Relaxed structures: Fr2AgInCl6

In Fr2AgInCl6, one Cl atom in 24 was replaced by O or Br. All runs used one cell of 40 atoms, in which the atoms and the lattice relaxed.

Fr2AgInCl6 (Fm-3m), relaxed in r2SCAN+D3(BJ)-ATM:
{"group": "Fm-3m", "cell": {"a": 10.523}, "sites": [["Ag", "4a", 0, 0, 0], ["Cl", "24e", 0, 0, 0.2587], ["Fr", "8c", 0.25, 0.25, 0.25], ["In", "4b", 0, 0, 0.5]]}

Fr2AgInCl6 (Fm-3m), relaxed in r2SCANh:
{"group": "Fm-3m", "cell": {"a": 10.575}, "sites": [["Ag", "4a", 0, 0, 0], ["Cl", "24e", 0, 0, 0.2601], ["Fr", "8c", 0.25, 0.25, 0.25], ["In", "4b", 0, 0, 0.5]]}

O substituting for Cl in Fr2AgInCl6 (Fm-3m), 1 in 24, spin-polarized, relaxed in r2SCAN:
{"group": "P4mm", "cell": {"a": 10.486, "c": 10.643}, "sites": [["Ag", "1a", 0, 0, 0.9986], ["Ag", "1b", 0.5, 0.5, 0.0885], ["Ag", "2c", 0, 0.5, 0.5008], ["Cl", "1a", 0, 0, 0.2606], ["Cl", "1a", 0, 0, 0.7376], ["Cl", "1b", 0.5, 0.5, 0.7145], ["Cl", "2c", 0, 0.5, 0.2362], ["Cl", "2c", 0, 0.5, 0.7626], ["Cl", "4e", 0, 0.2423, 0.499], ["Cl", "4e", 0, 0.258, 0.998], ["Cl", "4f", 0.2461, 0.5, 0.0003], ["Cl", "4f", 0.2503, 0.5, 0.4883], ["Fr", "4d", 0.2516, 0.2516, 0.2481], ["Fr", "4d", 0.2534, 0.2534, 0.7482], ["In", "1a", 0, 0, 0.4994], ["In", "1b", 0.5, 0.5, 0.4826], ["In", "2c", 0, 0.5, 0.0005], ["O", "1b", 0.5, 0.5, 0.2903]]}

O substituting for Cl in Fr2AgInCl6 (Fm-3m), 1 in 24, spin-polarized, relaxed in PBEsol:
{"group": "P4mm", "cell": {"a": 10.316, "c": 10.555}, "sites": [["Ag", "1a", 0, 0, 0.9989], ["Ag", "1b", 0.5, 0.5, 0.0882], ["Ag", "2c", 0, 0.5, 0.5], ["Cl", "1a", 0, 0, 0.2592], ["Cl", "1a", 0, 0, 0.739], ["Cl", "1b", 0.5, 0.5, 0.7104], ["Cl", "2c", 0, 0.5, 0.237], ["Cl", "2c", 0, 0.5, 0.7613], ["Cl", "4e", 0, 0.2455, 0.499], ["Cl", "4e", 0, 0.2545, 0.9985], ["Cl", "4f", 0.2441, 0.5, 0.4917], ["Cl", "4f", 0.2496, 0.5, 0.9989], ["Fr", "4d", 0.2529, 0.2529, 0.7491], ["Fr", "4d", 0.2533, 0.2533, 0.2479], ["In", "1a", 0, 0, 0.4991], ["In", "1b", 0.5, 0.5, 0.4786], ["In", "2c", 0, 0.5, 0.0002], ["O", "1b", 0.5, 0.5, 0.2888]]}

O substituting for Cl in Fr2AgInCl6 (Fm-3m), 1 in 24, spin-polarized, relaxed in r2SCAN+D3(BJ)-ATM:
{"group": "P4mm", "cell": {"a": 10.439, "c": 10.561}, "sites": [["Ag", "1a", 0, 0, 0.9985], ["Ag", "1b", 0.5, 0.5, 0.0871], ["Ag", "2c", 0, 0.5, 0.5006], ["Cl", "1a", 0, 0, 0.2592], ["Cl", "1a", 0, 0, 0.7387], ["Cl", "1b", 0.5, 0.5, 0.718], ["Cl", "2c", 0, 0.5, 0.2377], ["Cl", "2c", 0, 0.5, 0.7609], ["Cl", "4e", 0, 0.2425, 0.4989], ["Cl", "4e", 0, 0.2578, 0.998], ["Cl", "4f", 0.2469, 0.5, 0.9998], ["Cl", "4f", 0.2507, 0.5, 0.4889], ["Fr", "4d", 0.2515, 0.2515, 0.2482], ["Fr", "4d", 0.2532, 0.2532, 0.7478], ["In", "1a", 0, 0, 0.4993], ["In", "1b", 0.5, 0.5, 0.484], ["In", "2c", 0, 0.5, 0.0003], ["O", "1b", 0.5, 0.5, 0.2901]]}

O substituting for Cl in Fr2AgInCl6 (Fm-3m), 1 in 24, spin-polarized, relaxed in r2SCANh:
{"group": "P4mm", "cell": {"a": 10.513, "c": 10.588}, "sites": [["Ag", "1a", 0, 0, 0.9986], ["Ag", "1b", 0.5, 0.5, 0.0852], ["Ag", "2c", 0, 0.5, 0.5017], ["Cl", "1a", 0, 0, 0.2599], ["Cl", "1a", 0, 0, 0.739], ["Cl", "1b", 0.5, 0.5, 0.719], ["Cl", "2c", 0, 0.5, 0.2373], ["Cl", "2c", 0, 0.5, 0.7623], ["Cl", "4e", 0, 0.2406, 0.4994], ["Cl", "4e", 0, 0.2597, 0.9978], ["Cl", "4f", 0.245, 0.5, 0.0014], ["Cl", "4f", 0.2545, 0.5, 0.4855], ["Fr", "4d", 0.2494, 0.2494, 0.2483], ["Fr", "4d", 0.2534, 0.2534, 0.7474], ["In", "1a", 0, 0, 0.5001], ["In", "1b", 0.5, 0.5, 0.486], ["In", "2c", 0, 0.5, 0.001], ["O", "1b", 0.5, 0.5, 0.2894]]}

O substituting for Cl in Fr2AgInCl6 (Fm-3m), 1 in 24, spin-polarized, relaxed in HSE06:
{"group": "P4mm", "cell": {"a": 10.602, "c": 10.715}, "sites": [["Ag", "1a", 0, 0, 0.9987], ["Ag", "1b", 0.5, 0.5, 0.0847], ["Ag", "2c", 0, 0.5, 0.5018], ["Cl", "1a", 0, 0, 0.2632], ["Cl", "1a", 0, 0, 0.7373], ["Cl", "1b", 0.5, 0.5, 0.7145], ["Cl", "2c", 0, 0.5, 0.235], ["Cl", "2c", 0, 0.5, 0.7651], ["Cl", "4e", 0, 0.2391, 0.5002], ["Cl", "4e", 0, 0.261, 0.9979], ["Cl", "4f", 0.2429, 0.5, 0.0026], ["Cl", "4f", 0.2566, 0.5, 0.483], ["Fr", "4d", 0.2476, 0.2476, 0.2484], ["Fr", "4d", 0.2536, 0.2536, 0.748], ["In", "1a", 0, 0, 0.5012], ["In", "1b", 0.5, 0.5, 0.4847], ["In", "2c", 0, 0.5, 0.0015], ["O", "1b", 0.5, 0.5, 0.2885]]}

Br substituting for Cl in Fr2AgInCl6 (Fm-3m), 1 in 24, relaxed in r2SCAN:
{"group": "P4mm", "cell": {"a": 10.588, "c": 10.638}, "sites": [["Ag", "1a", 0, 0, 0], ["Ag", "1b", 0.5, 0.5, 0.9916], ["Ag", "2c", 0, 0.5, 0.4998], ["Br", "1b", 0.5, 0.5, 0.2522], ["Cl", "1a", 0, 0, 0.2609], ["Cl", "1a", 0, 0, 0.7398], ["Cl", "1b", 0.5, 0.5, 0.742], ["Cl", "2c", 0, 0.5, 0.2397], ["Cl", "2c", 0, 0.5, 0.7597], ["Cl", "4e", 0, 0.2406, 0.5004], ["Cl", "4e", 0, 0.2588, 0], ["Cl", "4f", 0.2393, 0.5, 0.999], ["Cl", "4f", 0.2591, 0.5, 0.5029], ["Fr", "4d", 0.2476, 0.2476, 0.2502], ["Fr", "4d", 0.2491, 0.2491, 0.7505], ["In", "1a", 0, 0, 0.5005], ["In", "1b", 0.5, 0.5, 0.5038], ["In", "2c", 0, 0.5, 0.9994]]}

Br substituting for Cl in Fr2AgInCl6 (Fm-3m), 1 in 24, relaxed in PBEsol:
{"group": "P4mm", "cell": {"a": 10.441, "c": 10.489}, "sites": [["Ag", "1a", 0, 0, 0.0001], ["Ag", "1b", 0.5, 0.5, 0.9918], ["Ag", "2c", 0, 0.5, 0.5], ["Br", "1b", 0.5, 0.5, 0.2498], ["Cl", "1a", 0, 0, 0.2582], ["Cl", "1a", 0, 0, 0.7422], ["Cl", "1b", 0.5, 0.5, 0.7446], ["Cl", "2c", 0, 0.5, 0.2426], ["Cl", "2c", 0, 0.5, 0.7569], ["Cl", "4e", 0, 0.2434, 0.5003], ["Cl", "4e", 0, 0.2561, 0.0001], ["Cl", "4f", 0.2419, 0.5, 0.9989], ["Cl", "4f", 0.2564, 0.5, 0.5029], ["Fr", "4d", 0.2483, 0.2483, 0.2502], ["Fr", "4d", 0.2491, 0.2491, 0.7504], ["In", "1a", 0, 0, 0.5003], ["In", "1b", 0.5, 0.5, 0.5037], ["In", "2c", 0, 0.5, 0.9995]]}

Br substituting for Cl in Fr2AgInCl6 (Fm-3m), 1 in 24, relaxed in r2SCAN+D3(BJ)-ATM:
{"group": "P4mm", "cell": {"a": 10.53, "c": 10.581}, "sites": [["Ag", "1a", 0, 0, 0], ["Ag", "1b", 0.5, 0.5, 0.9914], ["Ag", "2c", 0, 0.5, 0.4998], ["Br", "1b", 0.5, 0.5, 0.2518], ["Cl", "1a", 0, 0, 0.2599], ["Cl", "1a", 0, 0, 0.7406], ["Cl", "1b", 0.5, 0.5, 0.7422], ["Cl", "2c", 0, 0.5, 0.2404], ["Cl", "2c", 0, 0.5, 0.7591], ["Cl", "4e", 0, 0.2413, 0.5004], ["Cl", "4e", 0, 0.2581, 0], ["Cl", "4f", 0.24, 0.5, 0.999], ["Cl", "4f", 0.2584, 0.5, 0.5029], ["Fr", "4d", 0.2477, 0.2477, 0.2502], ["Fr", "4d", 0.2491, 0.2491, 0.7505], ["In", "1a", 0, 0, 0.5005], ["In", "1b", 0.5, 0.5, 0.5038], ["In", "2c", 0, 0.5, 0.9995]]}

Br substituting for Cl in Fr2AgInCl6 (Fm-3m), 1 in 24, relaxed in r2SCANh:
{"group": "P4mm", "cell": {"a": 10.584, "c": 10.633}, "sites": [["Ag", "1a", 0, 0, 0], ["Ag", "1b", 0.5, 0.5, 0.9916], ["Ag", "2c", 0, 0.5, 0.4998], ["Br", "1b", 0.5, 0.5, 0.2529], ["Cl", "1a", 0, 0, 0.2614], ["Cl", "1a", 0, 0, 0.7392], ["Cl", "1b", 0.5, 0.5, 0.7411], ["Cl", "2c", 0, 0.5, 0.2389], ["Cl", "2c", 0, 0.5, 0.7605], ["Cl", "4e", 0, 0.2398, 0.5004], ["Cl", "4e", 0, 0.2595, 0], ["Cl", "4f", 0.2384, 0.5, 0.999], ["Cl", "4f", 0.2601, 0.5, 0.503], ["Fr", "4d", 0.2476, 0.2476, 0.2501], ["Fr", "4d", 0.2492, 0.2492, 0.7505], ["In", "1a", 0, 0, 0.5005], ["In", "1b", 0.5, 0.5, 0.5039], ["In", "2c", 0, 0.5, 0.9995]]}

Br substituting for Cl in Fr2AgInCl6 (Fm-3m), 1 in 24, relaxed in HSE06:
{"group": "P4mm", "cell": {"a": 10.677, "c": 10.726}, "sites": [["Ag", "1a", 0, 0, 0.9999], ["Ag", "1b", 0.5, 0.5, 0.9919], ["Ag", "2c", 0, 0.5, 0.4998], ["Br", "1b", 0.5, 0.5, 0.2539], ["Cl", "1a", 0, 0, 0.2632], ["Cl", "1a", 0, 0, 0.7373], ["Cl", "1b", 0.5, 0.5, 0.7401], ["Cl", "2c", 0, 0.5, 0.2372], ["Cl", "2c", 0, 0.5, 0.7621], ["Cl", "4e", 0, 0.2383, 0.5002], ["Cl", "4e", 0, 0.261, 0], ["Cl", "4f", 0.2366, 0.5, 0.999], ["Cl", "4f", 0.262, 0.5, 0.5031], ["Fr", "4d", 0.2475, 0.2475, 0.25], ["Fr", "4d", 0.2492, 0.2492, 0.7506], ["In", "1a", 0, 0, 0.5005], ["In", "1b", 0.5, 0.5, 0.5042], ["In", "2c", 0, 0.5, 0.9994]]}
